Relaxed structures: amorphous Si72La28 oxynitride with 16% N

A learned potential made each cell by melting and quenching, and set its density. DFT then relaxed only the atoms.

A cell of the glass (La8N8O42Si21), relaxed in r2SCAN:
79
Lattice="10.3947 0 0 0 10.3947 0 0 0 10.3947" pbc="T T T"
O 8.604 6.877 0.209
Si 4.28 2.369 0.328
O 7.756 2.669 0.41
Si 7.378 5.836 0.356
O 4.951 3.854 0.478
O 5.854 6.387 0.496
O 3.394 5.978 0.712
O 4.257 8.962 0.808
Si 1.974 6.666 0.866
La 8.626 9.171 0.865
Si 0.429 3.966 0.987
O 0.849 5.525 1
O 1.413 2.743 1.266
O 7.468 4.939 1.715
O 3.782 2.061 1.845
Si 8.04 3.41 1.837
O 9.639 3.734 2.036
O 1.918 7.601 2.173
Si 2.471 2.676 2.546
O 7.204 8.006 2.559
La 4.694 8.024 2.736
O 8.018 0.013 3.012
O 0.586 9.68 3.084
N 7.478 2.762 3.249
N 2.427 4.17 3.243
O 1.969 1.523 3.617
Si 1.492 8.369 3.553
Si 7.44 9.011 3.796
Si 8.197 1.424 3.877
O 4.494 5.996 3.872
O 9.834 1.629 3.968
Si 0.721 0.614 4.066
O 2.875 8.821 4.208
Si 3.583 4.707 4.36
La 6.743 4.947 4.374
O 0.632 7.376 4.49
N 6.031 9.341 4.614
O 8.72 8.557 4.707
O 4.768 3.64 4.754
La 0.537 4.285 4.896
N 9.031 5.644 4.899
Si 9.518 7.185 5.19
O 7.751 1.003 5.402
O 0.831 0.12 5.581
O 2.676 4.872 5.724
Si 6.396 0.089 5.812
O 5.138 0.96 6.205
La 3.324 9.764 6.399
O 6.429 4.965 6.664
O 9.635 7.584 6.795
La 4.439 3.267 7.063
O 7.105 9.673 7.09
La 9.615 9.957 7.168
O 2.774 1.467 7.326
O 0.094 4.103 7.366
O 1.473 8.862 7.645
Si 6.236 5.688 8.081
O 6.797 7.248 8.063
O 8.632 2.475 8.371
Si 6.379 8.839 8.36
Si 10.147 3.019 8.488
N 4.759 9.205 8.46
O 6.052 2.644 8.6
N 4.682 5.401 8.625
La 9.727 6.206 8.564
O 0.636 1.676 8.673
Si 2.26 1.402 8.839
Si 7.381 3.144 9.249
N 7.476 4.923 9.244
Si 1.414 9.038 9.237
O 10.227 9.371 9.505
O 3.069 2.609 9.6
O 7.312 9.334 9.588
N 2.491 10.308 9.657
O 10.263 3.906 9.855
O 1.573 7.539 9.945
Si 4.216 9.898 9.91
O 4.937 0.956 10.288
Si 4.661 5.376 10.274

A cell of the glass (La8N8O42Si21), relaxed in r2SCAN:
79
Lattice="10.3947 0 0 0 10.3947 0 0 0 10.3947" pbc="T T T"
O 10.257 7.633 0.102
Si 9.385 9.087 0.223
O 6.779 1.209 0.47
Si 6.597 9.905 0.471
O 0.241 1.91 0.654
Si 5.71 2.451 0.849
Si 9.963 6.187 0.837
N 7.82 8.799 0.766
O 6.741 3.681 0.879
O 2.755 8.333 1.031
O 1.038 5.452 1.145
La 6.683 6.402 1.472
O 10.097 9.897 1.492
O 5.468 9.768 1.628
O 2.311 3.139 1.849
Si 0.505 0.874 1.88
N 2.214 0.531 2.039
O 4.72 2.103 2.088
O 9.076 6.453 2.142
Si 1.89 4.657 2.365
Si 2.485 9.155 2.407
O 3.262 5.414 2.646
Si 3.142 1.901 2.656
O 10.229 1.432 3.242
O 6.221 7.868 3.242
O 1.183 8.617 3.211
Si 5.383 9.242 3.196
O 6.775 5.078 3.354
O 3.778 9.105 3.405
O 0.909 4.463 3.657
La 9.497 8.297 3.758
O 8.21 2.934 3.908
N 3.318 2.213 4.282
La 4.52 4.423 4.325
O 5.875 10.352 4.306
Si 9.114 1.652 4.398
Si 7.815 4.463 4.428
N 8.453 0.171 4.887
Si 0.334 5.103 5.057
N 9.065 5.387 5.077
O 1.141 6.521 5.175
Si 6.879 0.274 5.556
O 1.421 0.569 5.591
Si 2.805 1.369 5.642
O 6.687 4.222 5.665
O 9.722 2.189 5.831
O 3.327 4.952 6.1
O 3.889 0.268 6.288
O 9.984 8.136 6.316
O 6.673 1.736 6.38
O 2.281 8.512 6.438
Si 1.093 7.45 6.504
N 0.716 4.306 6.585
O 6.7 9.561 6.747
O 2.7 2.451 6.921
Si 6.856 3.26 6.987
La 10.25 0.003 7.077
Si 9.922 3.18 7.098
Si 2.415 4.084 7.084
Si 3.262 9.526 7.251
N 8.372 3.637 7.709
La 8.838 6.275 7.768
O 4.447 8.508 7.797
O 5.667 3.772 7.987
O 1.019 6.779 7.97
Si 6.074 8.765 8.024
O 6.949 7.425 8.201
O 0.139 2.29 8.328
O 2.37 10.199 8.434
N 2.869 4.277 8.727
Si 4.539 4.198 9.133
O 9.546 9.91 9.255
O 6.011 9.704 9.355
La 2.216 1.877 9.548
La 2.692 6.831 9.785
O 4.606 2.765 10.045
O 4.841 5.563 9.966
La 8.714 2.87 10.13
O 9.15 5.278 10.144

A cell of the glass (La8N8O42Si21), relaxed in r2SCAN:
79
Lattice="10.3947 0 0 0 10.3947 0 0 0 10.3947" pbc="T T T"
Si 8.285 0.28 0.328
O 5.786 2.951 0.417
La 3.624 5.783 0.547
O 1.115 8.793 0.543
O 10.276 6.786 0.933
O 8.115 9.198 0.931
N 3.381 1.486 0.956
Si 7.296 2.945 0.988
O 7.758 1.442 1.42
O 7.198 6.501 1.599
La 3.609 9.372 1.62
Si 0.823 7.776 1.897
O 0.924 2.099 2.014
Si 2.509 2.223 2.253
O 7.431 3.903 2.277
N 2.37 7.327 2.379
O 2.864 3.832 2.553
N 5.08 5.268 2.705
Si 6.743 5.371 2.667
O 5.613 8.964 2.706
O 0.003 8.283 3.204
La 7.928 8.297 3.243
Si 3.954 4.51 3.594
O 2.857 1.41 3.654
La 9.687 1.842 3.907
O 7.501 5.848 4.034
Si 5.175 9.344 4.238
N 5.366 0.689 4.338
O 3.573 9.121 4.317
O 8.056 0.093 4.388
La 1.955 7.659 4.689
Si 4.036 1.635 4.767
N 4.259 3.339 4.847
O 3.152 5.457 4.817
O 7.471 2.442 4.88
Si 6.863 0.951 5.11
N 6.238 8.552 5.228
O 0.389 0.663 5.38
O 9.823 3.819 5.669
La 7.525 4.457 5.859
Si 3.352 4.256 5.981
O 3.698 1.358 6.345
O 8.38 7.433 6.516
Si 6.767 7.769 6.535
O 0.311 8.675 6.459
O 1.897 3.902 6.566
O 0.307 6.078 6.684
O 6.09 6.244 6.671
N 6.394 0.865 6.845
Si 0.381 4.418 6.811
Si 0.144 10.34 6.792
Si 9.885 7.447 7.212
O 8.962 0.106 7.267
O 4.258 4.598 7.26
Si 4.769 0.876 7.477
Si 4.973 5.914 7.842
O 4.009 7.237 7.76
O 1.122 0.435 7.949
Si 7.736 0.943 7.899
O 8.146 2.538 7.912
O 4.201 9.813 7.9
O 6.363 8.334 8.069
O 8.137 5.135 8.187
O 10.371 3.826 8.343
Si 4.745 8.474 8.559
O 4.614 1.749 8.829
Si 8.741 3.788 8.76
N 9.825 7.659 8.839
O 5.544 5.781 9.315
O 7.317 0.448 9.385
O 1.942 6.601 9.612
La 1.191 1.751 9.748
La 7.7 7.117 9.913
O 3.302 3.701 9.982
Si 0.647 7.456 9.952
O 4.629 8.351 10.147
O 9.729 0.768 10.277
Si 4.304 2.471 10.27
O 8.421 3.544 10.323

A cell of the glass (La8N8O42Si21), relaxed in r2SCAN:
79
Lattice="10.3947 0 0 0 10.3947 0 0 0 10.3947" pbc="T T T"
O 3.121 3.796 0.07
La 9.471 4.932 0.122
O 2.166 9.46 0.319
Si 3.845 9.565 0.35
O 6.792 9.542 0.543
N 3.917 7.859 0.715
Si 7.557 8.052 0.665
Si 2.172 7.832 0.755
Si 1.832 3.257 0.931
O 5.489 3.222 1.147
Si 4.962 6.558 1.244
O 2.161 1.682 1.253
O 6.498 7.063 1.422
O 8.943 8.254 1.429
O 8.127 3.749 1.463
N 4.504 0.21 1.552
Si 6.176 10.378 1.826
O 7.006 1.345 2.047
Si 6.852 3.003 2.047
O 1.582 4.161 2.215
O 1.536 7.714 2.216
La 0.184 9.751 2.213
Si 3.219 1.058 2.343
O 4.286 6.038 2.604
O 2.382 10.242 3.006
O 6.261 9.254 3.06
O 3.524 2.161 3.465
O 6.638 3.502 3.622
La 3.414 8.188 3.792
O 8.543 9.952 3.874
O 0.274 0.808 4.004
La 2.997 4.343 4.102
Si 7.356 8.881 4.21
O 7.801 7.336 4.303
O 6.327 1.305 4.743
O 4.248 10.088 4.828
Si 9.354 0.609 4.923
N 8.798 2.252 4.956
Si 7.147 2.689 4.959
O 9.053 4.939 5.188
La 2.21 0.986 5.306
O 1.59 9.021 5.266
Si 8.749 6.532 5.446
O 10.161 7.316 5.357
N 1.161 3.442 5.523
Si 5.522 0.224 5.589
Si 9.875 3.522 5.615
O 3.819 6.963 5.684
O 6.635 9.348 5.653
Si 0.289 8.669 6.139
O 3.961 3.272 6.179
N 9.601 9.995 6.288
N 6.775 3.234 6.592
O 8.014 6.847 6.833
N 5.1 0.928 7.087
Si 5.161 2.743 7.166
O 9.559 3.201 7.227
Si 3.841 7.638 7.156
O 3.321 9.197 7.254
O 0.526 8.152 7.713
O 2.531 1.226 7.85
Si 8.065 2.843 7.844
O 5.291 7.649 7.839
Si 3.774 0.206 7.944
La 1.892 3.579 7.921
La 7.767 9.432 7.929
O 2.763 6.707 8.015
La 6.462 5.718 8.126
O 7.931 1.306 8.287
O 0.441 5.477 8.318
Si 1.199 6.869 8.449
N 4.974 3.476 8.656
O 7.948 4.017 8.985
O 4.38 10.198 9.383
O 7.783 7.497 9.551
O 1.225 7.062 10.097
O 0.659 3.312 10.207
Si 4.732 3.867 10.242
O 5.091 5.49 10.382

A cell of the glass (La8N8O42Si21), relaxed in r2SCAN:
79
Lattice="10.3947 0 0 0 10.3947 0 0 0 10.3947" pbc="T T T"
Si 9.027 3.291 0.131
O 7.759 4.337 0.067
O 0.151 6.827 0.093
O 5.602 9.833 0.163
Si 6.179 3.93 0.42
N 5.107 5.313 0.36
O 8.181 9.202 0.525
O 0.74 1.29 0.559
Si 6.65 8.696 0.718
O 2.656 4.07 1.167
O 2.648 6.678 1.241
La 3.533 9.48 1.296
Si 3.67 5.337 1.386
Si 1.078 7.251 1.379
O 1.173 8.835 1.4
O 8.709 2.47 1.592
O 6.342 3.649 2.049
N 6.006 7.911 2.11
La 0.003 0.254 2.429
O 2.455 0.464 2.836
Si 7.566 2.824 2.768
O 0.51 6.713 2.845
O 4.117 5.224 2.929
O 5.1 10.067 3.299
O 6.879 1.514 3.402
La 6.465 5.729 3.481
Si 5.197 8.449 3.486
O 3.685 7.895 3.594
O 9.61 8.912 3.652
O 8.09 3.789 3.908
Si 9.825 7.394 4.015
O 8.577 6.42 4.219
Si 5.666 0.848 4.266
Si 2.762 0.911 4.36
La 2.454 6.026 4.415
O 4.266 1.695 4.484
O 1.332 1.81 4.578
O 5.949 8.054 4.882
O 0.507 4.291 5.169
O 0.359 7.147 5.363
O 2.731 10.141 5.438
O 6.418 0.144 5.523
O 6.051 5.159 5.717
Si 0.877 2.853 5.755
La 8.664 4.724 6.067
Si 6.481 8.972 6.169
O 9.901 2.422 6.654
O 2.136 2.909 6.713
O 7.828 8.296 6.684
N 2.408 6.538 6.783
Si 0.773 7.026 6.975
O 6.759 3.169 7.202
Si 5.78 4.445 7.164
O 5.446 9.169 7.394
La 3.107 9.303 7.45
O 4.136 1.421 7.594
N 4.123 4.288 7.663
O 0.735 8.475 7.679
O 8.469 0.323 7.768
Si 3.292 2.757 7.837
N 10.036 6.05 7.875
Si 9.558 1.459 7.98
Si 3.166 5.708 8.046
O 6.392 5.522 8.289
O 0.585 0.793 8.375
La 6.23 1.055 8.523
La 8.921 8.487 8.69
O 4.174 6.857 8.755
O 8.885 2.307 9.228
N 2.01 5.24 9.196
N 2.435 2.53 9.324
Si 0.339 5.61 9.356
Si 5.584 6.352 9.427
Si 1.61 1.065 9.637
O 2.635 10.212 9.638
O 6.612 7.507 9.884
O 5.703 2.64 10.067
Si 1.822 3.837 10.178
N 0.091 4.14 10.3

A cell of the glass (La8N8O42Si21), relaxed in r2SCAN:
79
Lattice="10.3947 0 0 0 10.3947 0 0 0 10.3947" pbc="T T T"
Si 4.095 2.211 0.033
O 5.024 3.437 0.444
La 7.32 3.366 0.539
La 4.967 8.926 0.539
N 7.991 5.949 0.644
N 10.21 2.35 0.926
La 0.133 6.363 0.879
O 4.45 1.017 1.146
O 2.608 5.52 1.085
O 7.643 0.847 1.173
O 9.466 8.573 1.402
O 5.72 7.021 1.759
Si 7.11 6.203 2.103
O 1.777 9.825 2.505
Si 10.294 2.728 2.567
N 6.635 4.687 2.7
Si 4.901 0.922 2.786
Si 7.78 1 2.775
O 0.081 4.319 2.9
Si 8.967 8.539 2.929
La 4.158 5.643 2.994
O 5.118 9.742 2.972
O 8.862 2.159 3.166
O 8.07 7.155 3.163
N 6.318 1.831 3.271
O 1.023 1.877 3.443
O 8.237 9.924 3.398
O 3.535 1.414 3.535
Si 2.086 0.685 3.561
O 2.427 7.372 3.717
Si 1.535 8.701 3.726
O 10.35 8.232 3.793
Si 6.513 3.504 3.924
O 4.956 3.708 4.522
O 5.494 6.698 4.687
N 2.02 9.908 4.876
O 7.487 3.912 5.138
La 0.689 5.237 5.07
O 2.961 4.983 5.281
La 4.656 8.527 5.55
Si 4.146 4.097 5.886
La 7.296 6.034 5.924
O 0.233 3.556 6.407
O 9.883 6.706 6.438
Si 2.033 10.256 6.546
O 0.981 1.029 6.748
O 3.63 2.824 6.747
O 6.754 8.547 6.674
O 3.631 0.289 6.825
O 5.975 1.601 6.803
O 8.783 1.657 6.81
O 5.156 4.86 6.933
Si 10.3 2.186 7.128
Si 4.451 1.586 7.382
O 1.904 8.901 7.399
O 4.384 7.26 7.459
Si 7.392 1.679 7.658
O 9.068 8.815 7.905
Si 9.739 7.287 7.951
Si 7.42 9.011 8.067
Si 4.667 5.881 8.172
O 7.37 0.223 8.434
O 8.416 6.338 8.413
O 7.404 2.83 8.745
O 0.063 2.225 8.764
O 3.398 5.178 8.901
O 4.478 1.478 8.999
N 0.539 7.372 9.146
Si 1.726 8.638 9.065
O 5.963 5.823 9.17
Si 7.314 6.659 9.633
N 6.955 8.316 9.551
O 1.142 10.041 9.619
O 0.882 4.524 9.826
O 3.091 8.31 9.873
Si 0.799 2.849 10.081
Si 2.557 4.609 10.153
La 9.429 10.349 10.166
N 2.53 2.866 10.293
